Relaxed surfaces of Sc3Cu11 (Immm)

Miller indices refer to the conventional cell with roughly a = 4.1 Å, b = 8.5 Å, c = 11.8 Å. A slab's termination, or an adsorbate's site, needn't be the most stable one. Unless it was free, the lattice is the bulk crystal's, which may come from another functional.

A (011) slab with Cu10Sc3 beyond the crystal's formula (21 Cu and 6 Sc atoms), relaxed in r2SCAN:
27
Lattice="4.0367 0 0 2.0184 7.1983 0 0 0 27.1613" pbc="T T F"
Cu 4.037 4.663 7.608
Sc 4.037 1.697 8.236
Cu 2.018 5.875 8.219
Cu 2.019 3.511 8.292
Cu 4.037 7.025 8.707
Cu 2.019 1.844 10.003
Sc 4.037 4.71 10.21
Cu 2.019 7.11 10.307
Cu 4.037 2.162 11.231
Cu 2.019 3.202 12.137
Cu 2.019 5.655 12.251
Sc 2.017 0.35 12.354
Cu 4.037 4.494 12.895
Cu 4.037 2.212 13.581
Cu 2.018 7.128 14.267
Sc 2.02 4.074 14.807
Cu 4.037 5.968 14.91
Cu 2.018 1.222 15.024
Cu 4.036 2.262 15.93
Cu 4.036 4.512 16.854
Sc 2.018 6.912 16.951
Cu 2.018 2.58 17.158
Cu 2.018 4.598 18.454
Cu 2.018 0.913 18.869
Sc 4.037 2.727 18.926
Cu 4.037 5.747 18.942
Cu 2.018 6.96 19.553

A (011) slab (44 Cu and 12 Sc atoms), relaxed in r2SCAN:
56
Lattice="7.4759 0 0 -2.1797 7.7737 0 0 0 28.5253" pbc="T T F"
Cu 4.103 3.228 7.612
Cu 1.741 2.57 8.204
Cu 0.769 6.55 8.24
Cu 2.57 4.807 8.747
Cu 3.544 1.108 8.802
Cu 0.242 4.305 8.841
Sc 6.352 1.889 8.919
Sc 5.322 5.597 8.914
Cu 1.24 0.333 8.995
Cu 2.951 7.125 9.245
Cu 4.109 3.254 9.947
Cu 4.837 7.658 10.638
Cu 6.381 3.894 10.732
Sc 0.718 6.455 10.847
Sc 1.587 2.564 10.895
Cu 4.59 1.07 10.994
Cu 3.449 5.377 10.99
Cu 6.666 1.876 11.936
Cu 5.703 5.815 11.911
Cu 0.862 0.277 12.764
Sc 4.413 3.365 12.812
Cu 2.058 4.804 12.899
Cu 3.222 0.876 12.974
Cu -0.322 4.084 13.058
Sc 3.425 7.236 13.092
Cu 1.592 2.563 13.604
Cu 0.414 6.392 13.588
Cu 6.876 1.87 14.27
Cu 5.679 5.843 14.255
Cu 4.666 1.321 14.937
Cu 3.488 5.15 14.922
Sc 1.655 0.477 15.434
Cu 5.402 3.629 15.467
Cu 3.022 2.909 15.627
Cu 1.858 6.837 15.552
Sc 0.666 4.348 15.713
Cu 4.217 7.435 15.761
Cu 6.853 1.898 16.614
Cu -1.587 5.837 16.589
Cu 1.63 2.336 17.535
Cu 0.489 6.643 17.532
Sc 3.492 5.149 17.63
Sc 4.362 1.258 17.678
Cu 6.174 3.819 17.793
Cu 0.243 0.055 17.888
Cu 0.971 4.459 18.578
Cu 2.128 0.588 19.28
Cu 3.84 7.38 19.53
Sc -0.242 2.116 19.611
Sc -1.272 5.824 19.607
Cu 4.838 3.408 19.684
Cu 1.536 6.605 19.723
Cu 2.51 2.906 19.778
Cu 4.311 1.163 20.286
Cu 3.339 5.143 20.322
Cu 0.977 4.484 20.913

A (011) slab with Cu7Sc2 beyond the crystal's formula (18 Cu and 5 Sc atoms), relaxed in r2SCAN:
23
Lattice="4.0367 0 0 2.0184 7.1983 0 0 0 24.4327" pbc="T T F"
Cu 4.037 5.618 7.635
Cu 2.019 0.908 7.842
Sc 4.037 2.745 7.75
Cu 2.019 6.936 8.026
Cu 2.019 4.617 8.543
Cu 2.018 2.503 9.59
Cu 4.036 1.243 10.097
Sc 4.038 6.571 10.141
Cu 4.037 3.721 10.222
Cu 2.018 4.773 11.012
Cu 2.019 6.972 12.031
Sc 2.018 2.324 12.216
Cu 4.036 4.875 12.401
Cu 4.037 7.074 13.421
Cu 4.037 0.928 14.211
Cu 4.037 3.406 14.336
Sc 2.017 5.276 14.292
Cu 2.018 2.146 14.843
Cu 2.018 0.032 15.889
Cu 4.036 4.912 16.407
Cu 2.017 3.741 16.591
Sc 4.036 1.904 16.683
Cu 2.018 6.229 16.797

A (011) slab (44 Cu and 12 Sc atoms), relaxed in r2SCAN:
56
Lattice="4.0367 0 0 0 14.3966 0 0 0 28.5253" pbc="T T F"
Cu 2.018 4.888 7.405
Cu 0 9.684 8.216
Cu 2.018 2.542 8.307
Cu 0 3.883 8.566
Cu 2.018 10.902 8.794
Sc 0 6.629 8.864
Cu 2.018 8.526 8.857
Sc 2.018 13.938 8.939
Cu 0 1.457 9.02
Cu 0 12.018 9.399
Cu 2.018 4.754 9.704
Cu 2.018 6.994 10.672
Cu 0 14.1 10.663
Sc 0 9.565 10.825
Cu 2.018 11.988 10.938
Sc 2.018 2.304 10.995
Cu 0 4.705 11.016
Cu 0 7.013 11.916
Cu 2.018 14.184 11.937
Cu 0 0.86 12.9
Sc 2.018 5.195 12.94
Cu 2.018 8.044 12.923
Cu 2.018 10.5 12.857
Sc 0 12.403 12.939
Cu 0 3.308 12.985
Cu 0 9.372 13.564
Cu 2.018 2.184 13.678
Cu 0 7.086 14.263
Cu 2.018 14.284 14.263
Cu 2.018 11.988 14.848
Cu 0 4.799 14.962
Cu 0 10.864 15.541
Sc 0 1.769 15.587
Cu 2.018 6.128 15.603
Sc 2.018 8.976 15.585
Cu 0 13.311 15.625
Cu 2.018 3.672 15.669
Cu 0 7.159 16.609
Cu 2.018 14.384 16.588
Cu 0 9.467 17.51
Sc 2.018 11.868 17.53
Cu 2.018 2.184 17.587
Sc 0 4.606 17.7
Cu 0 0.071 17.862
Cu 2.018 7.178 17.853
Cu 2.018 9.417 18.821
Cu 0 2.154 19.126
Cu 0 12.714 19.506
Sc 2.018 0.234 19.586
Cu 2.018 3.27 19.731
Cu 2.018 5.646 19.668
Sc 0 7.542 19.661
Cu 0 10.289 19.959
Cu 2.018 11.629 20.218
Cu 0 4.487 20.309
Cu 2.018 9.283 21.12

A (011) slab with Cu2Sc beyond the crystal's formula (24 Cu and 7 Sc atoms), relaxed in r2SCAN:
31
Lattice="4.0367 0 0 2.0184 7.1983 0 0 0 28.9861" pbc="T T F"
Cu 2.018 6.163 7.539
Cu 4.037 4.743 7.927
Sc 2.018 2.671 8.002
Cu 4.037 7.085 8.56
Cu 4.037 0.867 9.443
Cu 4.037 3.279 9.837
Sc 2.018 5.223 9.916
Cu 2.018 2.067 10.46
Cu 4.037 6.985 10.978
Cu 4.037 4.749 11.823
Sc 4.037 1.657 12.347
Cu 2.018 3.564 12.383
Cu 2.018 6.001 12.545
Cu 4.037 7.102 13.336
Cu 2.018 2.1 14.288
Sc 4.037 4.649 14.493
Cu 2.018 7.197 14.698
Cu 4.037 2.196 15.65
Cu 2.018 3.297 16.441
Sc 2.018 0.443 16.639
Cu 2.018 5.734 16.603
Cu 4.037 4.549 17.163
Cu 4.037 2.313 18.008
Cu 4.037 0.032 18.526
Sc 2.018 4.075 19.07
Cu 4.037 6.019 19.149
Cu 2.018 1.232 19.544
Cu 4.037 2.213 20.426
Sc 2.018 6.627 20.984
Cu 4.037 4.555 21.059
Cu 2.018 3.135 21.447

A (011) slab with Cu6Sc2 beyond the crystal's formula (50 Cu and 14 Sc atoms), relaxed in r2SCAN:
64
Lattice="4.0367 0 0 0 14.3966 0 0 0 30.6384" pbc="T T F"
Cu 0 0.861 8.083
Cu 0 12.869 8.122
Cu 2.018 6.186 8.396
Cu 0 4.762 8.749
Sc 2.018 2.674 8.756
Cu 2.018 11.756 8.779
Sc 0 9.799 8.858
Cu 2.018 14.201 9.161
Cu 0 7.059 9.44
Cu 2.018 8.027 10.328
Cu 0 0.853 10.466
Cu 0 3.298 10.651
Sc 0 12.412 10.677
Sc 2.018 5.204 10.767
Cu 2.018 10.432 10.77
Cu 2.018 2.168 11.336
Cu 0 9.192 11.317
Cu 2.018 14.228 11.657
Cu 0 6.934 11.861
Cu 2.018 12.027 12.602
Cu 0 4.709 12.693
Cu 0 10.797 13.119
Sc 0 1.705 13.202
Sc 2.018 8.856 13.222
Cu 2.018 3.586 13.337
Cu 0 13.255 13.282
Cu 2.018 6.011 13.385
Cu 2.018 14.319 14.063
Cu 0 7.113 14.217
Cu 0 9.375 15.069
Cu 2.018 2.054 15.175
Sc 2.018 11.844 15.251
Sc 0 4.652 15.388
Cu 0 0.045 15.464
Cu 2.018 7.121 15.57
Cu 2.018 9.383 16.421
Cu 0 2.177 16.575
Cu 0 10.485 17.254
Cu 0 12.91 17.302
Sc 2.018 0.394 17.436
Cu 2.018 3.241 17.356
Sc 0 7.64 17.417
Cu 2.018 5.699 17.519
Cu 2.018 11.788 17.945
Cu 0 4.469 18.037
Cu 2.018 9.562 18.778
Cu 0 2.268 18.981
Cu 2.018 7.305 19.322
Cu 0 14.328 19.303
Cu 0 6.064 19.869
Sc 0 11.292 19.871
Sc 2.018 4.084 19.961
Cu 2.018 13.198 19.987
Cu 2.018 1.246 20.173
Cu 0 8.469 20.311
Cu 2.018 9.437 21.199
Cu 0 2.295 21.477
Sc 2.018 6.697 21.78
Cu 0 4.74 21.86
Cu 2.018 11.734 21.889
Sc 0 13.823 21.882
Cu 0 10.31 22.242
Cu 2.018 3.627 22.516
Cu 2.018 1.238 22.555

A (011) slab with Cu11Sc beyond the crystal's formula (44 Cu and 10 Sc atoms), relaxed in r2SCAN:
54
Lattice="4.0367 0 0 0 14.3966 0 0 0 27.1613" pbc="T T F"
Cu 0 4.67 7.631
Cu 2.018 11.652 7.659
Cu 0 10.419 8.114
Cu 2.018 5.907 8.206
Sc 0 1.655 8.267
Cu 0 12.84 8.317
Cu 2.018 3.53 8.399
Cu 0 7.203 8.574
Cu 2.018 9.077 8.623
Cu 2.018 14.077 8.704
Cu 2.018 1.716 9.993
Cu 0 9.074 10.047
Sc 0 4.816 10.194
Cu 2.018 7.158 10.221
Sc 2.018 11.786 10.207
Cu 0 14.272 10.308
Cu 0 2.167 11.207
Cu 2.018 9.317 11.27
Cu 2.018 3.208 12.092
Cu 2.018 5.668 12.16
Cu 0 10.372 12.185
Sc 0 7.524 12.338
Cu 0 12.832 12.257
Sc 2.018 0.333 12.391
Cu 0 4.509 12.876
Cu 2.018 11.705 12.921
Cu 0 2.212 13.581
Cu 2.018 9.41 13.581
Cu 2.018 7.115 14.241
Cu 0 14.311 14.286
Sc 2.018 4.091 14.771
Sc 0 11.296 14.823
Cu 0 5.989 14.905
Cu 0 8.448 14.976
Cu 2.018 13.152 15.002
Cu 2.018 1.216 15.07
Cu 2.018 9.504 15.891
Cu 0 2.257 15.955
Cu 0 4.549 16.853
Cu 2.018 11.663 16.94
Sc 2.018 7.035 16.954
Sc 0 14.005 16.968
Cu 0 9.746 17.114
Cu 2.018 2.708 17.169
Cu 2.018 4.743 18.458
Cu 2.018 9.744 18.538
Cu 0 11.618 18.587
Cu 2.018 0.894 18.763
Cu 0 5.981 18.844
Sc 0 2.769 18.894
Cu 0 8.402 19.048
Cu 2.018 12.913 18.955
Cu 2.018 7.168 19.503
Cu 0 14.15 19.531

A (011) slab with Cu3Sc3 beyond the crystal's formula (36 Cu and 12 Sc atoms), relaxed in r2SCAN:
48
Lattice="4.0367 0 0 0 14.3966 0 0 0 28.5253" pbc="T T F"
Sc 0 13.724 8.223
Cu 2.018 0.863 9.286
Sc 0 2.696 9.534
Sc 2.018 10.033 9.683
Cu 2.018 12.876 9.714
Cu 0 5.571 9.839
Cu 0 8.095 9.951
Cu 2.018 6.881 10.162
Cu 0 0.143 10.587
Cu 2.018 4.483 10.579
Cu 0 12.001 10.552
Cu 2.018 2.222 11.417
Cu 0 9.833 11.534
Cu 0 3.837 12.009
Cu 2.018 8.543 12.076
Cu 2.018 11.073 12.089
Sc 0 6.647 12.281
Sc 2.018 13.942 12.351
Cu 0 1.513 12.569
Cu 2.018 4.824 13.042
Cu 0 12.02 12.984
Cu 2.018 7.148 14.125
Sc 0 9.476 14.183
Cu 0 14.146 14.175
Sc 2.018 2.371 14.343
Cu 0 4.699 14.4
Cu 2.018 12.097 14.35
Cu 0 7.023 15.483
Cu 2.018 14.223 15.542
Cu 2.018 10.335 15.956
Sc 2.018 5.2 16.244
Sc 0 12.302 16.175
Cu 0 0.774 16.437
Cu 0 3.304 16.449
Cu 2.018 8.01 16.516
Cu 2.018 2.014 16.991
Cu 0 9.625 17.108
Cu 0 7.364 17.946
Cu 2.018 11.704 17.938
Cu 2.018 14.243 17.973
Cu 0 4.966 18.363
Cu 2.018 3.752 18.574
Cu 2.018 6.276 18.687
Sc 0 1.815 18.843
Cu 0 13.368 18.811
Sc 2.018 9.152 18.991
Cu 0 10.984 19.24
Sc 2.018 12.52 20.302

A (011) slab with Cu11Sc beyond the crystal's formula (44 Cu and 10 Sc atoms), relaxed in r2SCAN:
54
Lattice="7.4759 0 0 -2.1797 7.7737 0 0 0 27.1613" pbc="T T F"
Cu 4.456 1.251 7.592
Cu 3.296 5.12 7.664
Cu 5.059 3.535 8.22
Cu 1.589 6.784 8.215
Cu 2.766 2.826 8.25
Sc 0.502 4.322 8.288
Cu 3.863 7.37 8.363
Cu 1.898 0.539 8.612
Cu 6.748 1.848 8.699
Cu 5.652 5.838 8.683
Cu 1.218 2.39 10.006
Cu 0.092 6.361 10.014
Cu 0.015 0.008 10.243
Sc 4.452 1.317 10.172
Sc 3.435 5.107 10.227
Cu 6.202 3.848 10.299
Cu 0.918 4.447 11.155
Cu 2.09 0.587 11.332
Cu 2.524 2.868 12.13
Cu 1.456 6.633 12.119
Cu 3.793 7.384 12.102
Sc -0.221 2.055 12.341
Cu 4.905 3.437 12.318
Sc -1.313 5.898 12.366
Cu 4.268 1.172 12.858
Cu 3.331 5.155 12.955
Cu 1.081 4.495 13.512
Cu 2.089 0.586 13.649
Cu 5.135 7.7 14.206
Cu 6.378 3.909 14.303
Cu 5.74 1.645 14.843
Sc 3.391 3.026 14.82
Sc 2.303 6.957 14.795
Cu 0.645 2.213 15.032
Cu -0.466 6.222 15.042
Cu 4.673 5.471 15.059
Cu 1.079 4.494 15.829
Cu 2.252 0.634 16.006
Cu 4.443 1.234 16.862
Cu 3.155 5.073 16.918
Sc 5.031 7.748 16.934
Sc 6.194 3.765 16.989
Cu 0.898 6.493 17.147
Cu 1.952 2.691 17.155
Cu 3.898 3.233 18.463
Cu 1.272 4.542 18.549
Cu 2.814 7.017 18.478
Cu 4.603 5.485 18.798
Sc 2.668 0.759 18.874
Cu 5.586 1.546 18.941
Cu 0.404 2.255 18.911
Cu -0.599 6.071 18.946
Cu 5.17 7.735 19.497
Cu 6.19 3.83 19.569
